Relaxed surfaces of Zr5Sn3N (P63/mcm)

Miller indices refer to the conventional cell with roughly a = 8.5 Å, c = 5.8 Å. A slab's termination, or an adsorbate's site, needn't be the most stable one. Unless it was free, the lattice is the bulk crystal's, which may come from another functional.

A (10-10) slab (4 N, 12 Sn and 20 Zr atoms), relaxed in RPBE:
36
Lattice="5.8325 0 0 0 8.5334 0 0 0 28.3862" pbc="T T F"
Sn 1.458 2.56 7.45
Sn 4.374 5.973 7.45
Zr 0 0 7.979
Zr 2.916 0 7.979
Zr 4.374 3.37 8.936
Zr 1.458 5.164 8.936
Sn 4.374 0.79 10.452
Zr 1.458 2.436 10.513
N 0 4.267 10.529
N 2.916 4.267 10.529
Zr 4.374 6.098 10.513
Sn 1.458 7.743 10.452
Zr 4.374 3.303 12.146
Zr 1.458 5.231 12.146
Zr 0 0 12.935
Zr 2.916 0 12.935
Sn 1.458 2.54 13.501
Sn 4.374 5.993 13.501
Sn 4.374 1.726 14.885
Sn 1.458 6.807 14.885
Zr 0 4.267 15.452
Zr 2.916 4.267 15.452
Zr 1.458 0.964 16.24
Zr 4.374 7.569 16.24
N 0 0 17.857
N 2.916 0 17.857
Zr 4.374 1.831 17.873
Sn 1.458 3.477 17.934
Sn 4.374 5.057 17.934
Zr 1.458 6.702 17.873
Zr 1.458 0.897 19.45
Zr 4.374 7.636 19.45
Zr 0 4.267 20.407
Zr 2.916 4.267 20.407
Sn 4.374 1.707 20.937
Sn 1.458 6.827 20.937

A (10-10) slab with O added as an adsorbate (8 N, 1 O, 24 Sn and 40 Zr atoms), relaxed in RPBE with the first 36 atoms held:
73
Lattice="5.8325 8.5334 0 -5.8325 8.5334 0 0 0 28.3862" pbc="T T F"
Sn 1.458 2.56 6.2
Sn -1.458 5.973 6.2
Sn 1.458 11.093 6.2
Sn -1.458 14.507 6.2
Zr 0 0 6.729
Zr -2.916 8.533 6.729
Zr 0 8.533 6.729
Zr 2.916 8.533 6.729
Zr -1.458 3.37 7.686
Zr 1.458 5.164 7.686
Zr -1.458 11.903 7.686
Zr 1.458 13.697 7.686
Sn -4.374 7.743 9.202
Sn 1.458 7.743 9.202
Sn -1.458 9.323 9.202
Sn 4.374 9.323 9.202
Zr 1.458 2.436 9.263
N -2.916 4.267 9.279
N 0 4.267 9.279
N 2.916 4.267 9.279
Zr -1.458 6.098 9.263
Zr 1.458 10.969 9.263
N 0 12.8 9.279
Zr -1.458 14.631 9.263
Zr -1.458 3.303 10.896
Zr 1.458 5.231 10.896
Zr -1.458 11.836 10.896
Zr 1.458 13.764 10.896
Zr 0 0 11.685
Zr -2.916 8.533 11.685
Zr 0 8.533 11.685
Zr 2.916 8.533 11.685
Sn 1.458 2.54 12.251
Sn -1.458 5.993 12.251
Sn 1.458 11.074 12.251
Sn -1.458 14.526 12.251
Sn 1.458 6.804 13.614
Sn -1.454 10.254 13.649
Sn 4.37 10.254 13.649
Sn -4.375 6.811 13.652
Zr -0.01 4.275 14.194
Zr -2.906 12.809 14.194
Zr 0.004 12.799 14.192
Zr 2.912 12.799 14.193
Zr -1.431 7.553 14.983
Zr 4.347 7.553 14.983
Zr -4.374 9.475 15.028
Zr 1.458 9.495 14.975
N 0.004 0.009 16.646
Sn 1.458 3.476 16.608
Zr 1.458 6.67 16.578
N -2.921 8.542 16.646
N -0.003 8.494 16.579
N 2.92 8.494 16.578
Zr -1.506 10.357 16.65
Zr 4.422 10.357 16.65
Sn -1.5 5.042 16.696
Zr -4.374 6.75 16.658
Sn 1.457 12.006 16.687
Sn -1.416 13.577 16.695
Zr -1.489 7.632 18.195
Zr 4.406 7.633 18.195
Zr 1.458 9.358 18.152
Zr -4.375 9.622 18.385
Zr 0.003 4.06 19.114
Zr -2.918 12.593 19.114
Zr 0.049 12.807 19.201
Zr 2.863 12.807 19.2
Sn 1.459 6.644 19.586
Sn -4.376 6.872 19.723
Sn -1.156 10.153 19.706
Sn 4.071 10.154 19.705
O 1.459 2.663 19.795
